Relaxed crystal structures

LuWN3 (C2/c), relaxed in r2SCAN:
{"group": "C2/c", "cell": {"a": 11.111, "b": 9.428, "c": 6.183, "beta": 112.69}, "sites": [["Lu", "4e", 0, 0.0894, 0.25], ["Lu", "4e", 0, 0.7171, 0.25], ["W", "8f", 0.2092, 0.41, 0.2201], ["N", "8f", 0.1099, 0.1074, 0.6551], ["N", "8f", 0.1299, 0.2417, 0.1647], ["N", "8f", 0.1436, 0.5197, 0.4131]]}

LaWN3 (C2/c), relaxed in r2SCAN:
{"group": "C2/c", "cell": {"a": 10.865, "b": 10.147, "c": 6.336, "beta": 108.18}, "sites": [["La", "4e", 0, 0.0939, 0.25], ["La", "4e", 0, 0.6902, 0.25], ["W", "8f", 0.2087, 0.4114, 0.2514], ["N", "8f", 0.115, 0.1111, 0.6552], ["N", "8f", 0.1321, 0.2586, 0.1456], ["N", "8f", 0.1519, 0.48, 0.4932]]}
